Relaxed structures: Fm-3m Al(100) on Fm-3m NdSe(100)

9 cells of Al(100) on 4 of NdSe(100), with [01-1] along [011]; the film is strained by −0.2% and −0.2% in the plane and +0.3% along its normal. The learned potential PET-MAD placed the film on the substrate, for up to three pairs of terminations. DFT then relaxed up to 6 Å on each side of the interface, with the rest of the substrate held and the rest of the film rigid, and the same atoms of each slab alone.

The interface (Al54Nd16Se16), relaxed in r2SCAN+rVV10:
86
Lattice="8.4233 0 0 0 8.4233 0 0 0 35.84" pbc="T T F"
Se -0.001 0.007 6.57
Se 4.211 0.007 6.57
Se -0.001 4.219 6.57
Se 4.211 4.219 6.57
Nd 2.104 2.113 6.888
Nd 6.316 2.113 6.888
Nd 2.104 6.325 6.888
Nd 6.316 6.325 6.888
Nd 0 0.003 9.762
Nd 4.211 0.003 9.762
Se 2.106 2.109 9.802
Se 6.317 2.109 9.802
Nd 0 4.214 9.762
Nd 4.211 4.214 9.762
Se 2.106 6.321 9.802
Se 6.317 6.321 9.802
Nd 2.106 2.109 12.692
Nd 6.317 2.109 12.655
Nd 2.106 6.32 12.732
Nd 6.318 6.32 12.692
Se 0.001 0.002 12.886
Se 4.211 0.002 12.885
Se 0.001 4.215 12.885
Se 4.211 4.215 12.885
Se 2.107 2.108 15.636
Se 6.318 2.108 15.573
Se 6.318 6.32 15.636
Se 2.107 6.32 15.692
Nd 4.262 0.052 16.258
Nd 8.374 0.052 16.258
Nd 4.262 4.164 16.258
Nd 8.374 4.164 16.259
Al 6.323 2.107 18.821
Al 0.653 2.107 18.967
Al 3.57 2.107 18.968
Al 6.322 4.86 18.968
Al 6.322 7.777 18.967
Al 0.707 4.913 19.141
Al 3.516 4.914 19.142
Al 0.707 7.723 19.14
Al 3.516 7.722 19.141
Al 2.111 0.732 21.009
Al 4.943 0.727 20.999
Al 7.703 0.727 20.998
Al 2.111 3.481 21.009
Al 4.943 3.486 20.999
Al 7.703 3.486 20.999
Al 2.111 6.319 21.033
Al 4.948 6.319 21.009
Al 7.698 6.319 21.009
Al 0.698 4.905 22.928
Al 3.525 4.905 22.928
Al 0.698 7.732 22.928
Al 3.525 7.732 22.928
Al 0.698 2.107 22.951
Al 3.525 2.107 22.952
Al 6.323 2.107 22.953
Al 6.323 4.905 22.951
Al 6.323 7.732 22.951
Al 2.111 0.703 24.95
Al 4.919 0.703 24.95
Al 7.727 0.703 24.95
Al 2.111 3.511 24.95
Al 4.919 3.511 24.95
Al 7.727 3.511 24.95
Al 2.111 6.319 24.95
Al 4.919 6.319 24.95
Al 7.727 6.319 24.95
Al 0.705 2.106 26.966
Al 3.513 2.106 26.966
Al 6.321 2.106 26.966
Al 0.705 4.913 26.966
Al 3.513 4.913 26.966
Al 6.321 4.913 26.966
Al 0.705 7.721 26.966
Al 3.513 7.721 26.966
Al 6.321 7.721 26.966
Al 2.109 0.7 28.998
Al 4.917 0.7 28.998
Al 7.725 0.7 28.998
Al 2.109 3.508 28.998
Al 4.917 3.508 28.998
Al 7.725 3.508 28.998
Al 2.109 6.316 28.998
Al 4.917 6.316 28.998
Al 7.725 6.316 28.998

The strained slab of Fm-3m Al(100) alone (Al54), relaxed in r2SCAN+rVV10:
54
Lattice="8.4233 0 0 0 8.4233 0 0 0 24" pbc="T T F"
Al 0.709 2.108 7.122
Al 3.516 2.108 7.122
Al 6.324 2.108 7.122
Al 0.709 4.916 7.122
Al 3.516 4.916 7.122
Al 6.324 4.916 7.122
Al 0.709 7.724 7.122
Al 3.516 7.724 7.122
Al 6.324 7.724 7.122
Al 2.113 0.705 9.071
Al 4.92 0.705 9.071
Al 7.728 0.705 9.071
Al 2.113 3.512 9.071
Al 4.92 3.512 9.071
Al 7.728 3.512 9.071
Al 2.113 6.32 9.071
Al 4.92 6.32 9.071
Al 7.728 6.32 9.071
Al 0.709 2.109 10.982
Al 3.517 2.109 10.982
Al 6.324 2.109 10.982
Al 0.709 4.916 10.982
Al 3.517 4.916 10.982
Al 6.324 4.916 10.982
Al 0.709 7.724 10.982
Al 3.517 7.724 10.982
Al 6.324 7.724 10.982
Al 2.113 0.705 13.011
Al 4.921 0.705 13.011
Al 7.728 0.705 13.011
Al 2.113 3.513 13.011
Al 4.921 3.513 13.011
Al 7.728 3.513 13.011
Al 2.113 6.321 13.011
Al 4.921 6.321 13.011
Al 7.728 6.321 13.011
Al 0.707 2.108 15.028
Al 3.514 2.108 15.028
Al 6.322 2.108 15.028
Al 0.707 4.915 15.028
Al 3.514 4.915 15.028
Al 6.322 4.915 15.028
Al 0.707 7.723 15.028
Al 3.514 7.723 15.028
Al 6.322 7.723 15.028
Al 2.111 0.702 17.06
Al 4.919 0.702 17.06
Al 7.726 0.702 17.06
Al 2.111 3.51 17.06
Al 4.919 3.51 17.06
Al 7.726 3.51 17.06
Al 2.111 6.318 17.06
Al 4.919 6.318 17.06
Al 7.726 6.318 17.06
